Relaxed structures: P4/nmm SnO(001) on P21/m HfSe3(001)

4 cells of SnO(001) on 3 of HfSe3(001), with [110] along [100]; the film is strained by +4.0% and +0.1% in the plane and −0.5% along its normal. The learned potential PET-MAD placed the film on the substrate, for up to three pairs of terminations. DFT then relaxed up to 6 Å on each side of the interface, with the rest of the substrate held and the rest of the film rigid, and the same atoms of each slab alone.

The interface (18 Hf, 40 O, 54 Se and 40 Sn atoms), relaxed in r2SCAN+rVV10:
152
Lattice="0 5.3766 0 -11.1691 0 0 0 0 64" pbc="T T F"
Se -10.245 2.143 6.936
Se -6.521 2.143 6.936
Se -2.799 2.143 6.936
Se -10.237 5.163 6.915
Se -6.514 5.163 6.915
Se -2.791 5.163 6.915
Hf -8.38 0.96 8.536
Hf -4.656 0.96 8.536
Hf -0.933 0.96 8.536
Se -8.377 3.65 9.526
Se -4.654 3.65 9.526
Se -0.93 3.65 9.526
Se -10.239 0.956 10.506
Se -6.516 0.956 10.506
Se -2.793 0.956 10.506
Hf -10.238 3.645 11.493
Hf -6.515 3.645 11.493
Hf -2.792 3.645 11.493
Se -8.377 2.452 13.091
Se -4.654 2.452 13.091
Se -0.931 2.452 13.091
Se -8.377 4.816 13.123
Se -4.654 4.816 13.123
Se -0.931 4.816 13.123
Se -10.238 1.014 16.334
Se -6.515 1.014 16.334
Se -2.792 1.014 16.334
Se -10.238 3.378 16.366
Se -6.515 3.378 16.366
Se -2.792 3.378 16.366
Hf -8.377 2.184 17.963
Hf -4.654 2.184 17.963
Hf -0.931 2.184 17.963
Se -8.377 4.875 18.942
Se -4.654 4.875 18.942
Se -0.931 4.875 18.942
Se -10.238 2.185 19.93
Se -6.515 2.185 19.93
Se -2.792 2.185 19.93
Hf -10.238 4.876 20.909
Hf -6.515 4.876 20.909
Hf -2.792 4.876 20.909
Se -8.377 0.67 22.538
Se -4.654 0.67 22.538
Se -0.931 0.67 22.538
Se -8.377 3.683 22.506
Se -4.654 3.683 22.506
Se -0.931 3.683 22.506
Se -10.238 2.244 25.749
Se -6.515 2.244 25.749
Se -2.792 2.244 25.749
Se -10.238 4.609 25.781
Se -6.515 4.609 25.781
Se -2.792 4.609 25.781
Hf -8.377 3.415 27.378
Hf -4.654 3.415 27.378
Hf -0.931 3.415 27.378
Se -8.376 0.728 28.359
Se -4.654 0.729 28.361
Se -0.931 0.728 28.359
Se -10.238 3.415 29.348
Se -6.515 3.415 29.349
Se -2.793 3.415 29.349
Hf -10.238 0.728 30.323
Hf -6.514 0.728 30.326
Hf -2.793 0.728 30.326
Se -8.377 1.91 31.942
Se -0.93 1.91 31.942
Se -8.375 4.923 31.944
Se -4.654 4.914 31.936
Se -0.932 4.923 31.944
Se -4.654 1.905 31.954
Sn -10.222 3.428 35.529
Sn -7.397 0.741 35.566
Sn -1.877 0.741 35.567
Sn -4.636 3.431 35.598
O -8.824 2.085 36.666
O -6.031 2.085 36.727
O -3.242 2.086 36.728
O -0.45 2.085 36.667
O -8.824 4.772 36.665
O -6.031 4.776 36.729
O -3.241 4.774 36.73
O -0.45 4.773 36.666
Sn -10.221 0.74 37.783
Sn -7.448 3.429 37.816
Sn -1.824 3.429 37.817
Sn -4.636 0.742 37.851
Sn -7.428 0.741 40.261
Sn -1.844 0.741 40.261
Sn -10.221 3.43 40.261
Sn -4.636 3.43 40.261
O -8.824 2.085 41.39
O -6.034 2.086 41.389
O -3.239 2.085 41.39
O -0.45 2.086 41.389
O -8.826 4.774 41.389
O -6.032 4.773 41.39
O -3.242 4.774 41.389
O -0.447 4.773 41.39
Sn -10.221 0.743 42.517
Sn -4.636 0.743 42.517
Sn -7.429 3.431 42.517
Sn -1.844 3.431 42.517
Sn -7.428 0.741 45.007
Sn -1.844 0.741 45.007
Sn -10.221 3.43 45.007
Sn -4.636 3.43 45.007
O -8.824 2.085 46.136
O -6.034 2.086 46.135
O -3.239 2.085 46.136
O -0.45 2.086 46.135
O -8.826 4.774 46.135
O -6.032 4.773 46.136
O -3.242 4.774 46.135
O -0.447 4.773 46.136
Sn -10.221 0.743 47.263
Sn -4.636 0.743 47.263
Sn -7.429 3.431 47.263
Sn -1.844 3.431 47.263
Sn -7.428 0.741 49.752
Sn -1.844 0.741 49.752
Sn -10.221 3.43 49.752
Sn -4.636 3.43 49.752
O -8.824 2.085 50.881
O -6.034 2.086 50.88
O -3.239 2.085 50.881
O -0.45 2.086 50.88
O -8.826 4.774 50.88
O -6.032 4.773 50.881
O -3.242 4.774 50.88
O -0.447 4.773 50.881
Sn -10.221 0.743 52.008
Sn -4.636 0.743 52.008
Sn -7.429 3.431 52.008
Sn -1.844 3.431 52.008
Sn -7.421 0.751 54.638
Sn -1.837 0.751 54.638
Sn -10.214 3.439 54.638
Sn -4.629 3.439 54.638
O -8.819 2.095 55.769
O -6.028 2.095 55.768
O -3.234 2.095 55.769
O -0.443 2.095 55.768
O -8.82 4.783 55.768
O -6.027 4.783 55.769
O -3.235 4.783 55.768
O -0.442 4.783 55.769
Sn -10.213 0.751 56.901
Sn -4.628 0.751 56.901
Sn -7.421 3.439 56.901
Sn -1.836 3.439 56.901

The strained slab of P4/nmm SnO(001) alone (40 O and 40 Sn atoms), relaxed in r2SCAN+rVV10:
80
Lattice="0 5.3766 0 -11.1691 0 0 0 0 34.56" pbc="T T F"
Sn -7.431 0.731 6.587
Sn -1.846 0.731 6.588
Sn -10.223 3.419 6.587
Sn -4.638 3.419 6.588
O -8.827 2.075 7.719
O -6.036 2.076 7.718
O -3.242 2.075 7.719
O -0.451 2.076 7.718
O -8.828 4.765 7.718
O -6.035 4.763 7.719
O -3.244 4.764 7.718
O -0.45 4.763 7.719
Sn -10.224 0.732 8.848
Sn -4.639 0.732 8.848
Sn -7.432 3.42 8.848
Sn -1.847 3.42 8.848
Sn -7.436 0.727 11.406
Sn -1.852 0.727 11.406
Sn -10.228 3.416 11.406
Sn -4.644 3.416 11.406
O -8.832 2.071 12.535
O -6.042 2.072 12.534
O -3.247 2.071 12.535
O -0.457 2.072 12.534
O -8.834 4.76 12.534
O -6.039 4.76 12.535
O -3.25 4.76 12.534
O -0.455 4.76 12.535
Sn -10.229 0.729 13.662
Sn -4.644 0.729 13.662
Sn -7.436 3.417 13.662
Sn -1.852 3.417 13.662
Sn -7.436 0.727 16.152
Sn -1.852 0.727 16.152
Sn -10.228 3.416 16.152
Sn -4.644 3.416 16.152
O -8.832 2.071 17.281
O -6.042 2.072 17.28
O -3.247 2.071 17.281
O -0.457 2.072 17.28
O -8.834 4.76 17.28
O -6.039 4.76 17.281
O -3.25 4.76 17.28
O -0.455 4.76 17.281
Sn -10.229 0.729 18.408
Sn -4.644 0.729 18.408
Sn -7.436 3.417 18.408
Sn -1.852 3.417 18.408
Sn -7.436 0.727 20.897
Sn -1.852 0.727 20.897
Sn -10.228 3.416 20.897
Sn -4.644 3.416 20.897
O -8.832 2.071 22.026
O -6.042 2.072 22.025
O -3.247 2.071 22.026
O -0.457 2.072 22.025
O -8.834 4.76 22.025
O -6.039 4.76 22.026
O -3.25 4.76 22.025
O -0.455 4.76 22.026
Sn -10.229 0.729 23.153
Sn -4.644 0.729 23.153
Sn -7.436 3.417 23.153
Sn -1.852 3.417 23.153
Sn -7.429 0.737 25.783
Sn -1.845 0.737 25.783
Sn -10.221 3.425 25.783
Sn -4.637 3.425 25.783
O -8.827 2.081 26.914
O -6.035 2.081 26.913
O -3.242 2.081 26.914
O -0.451 2.081 26.913
O -8.828 4.769 26.913
O -6.034 4.769 26.914
O -3.243 4.769 26.913
O -0.45 4.769 26.914
Sn -10.221 0.737 28.047
Sn -4.636 0.737 28.047
Sn -7.428 3.425 28.047
Sn -1.844 3.425 28.047
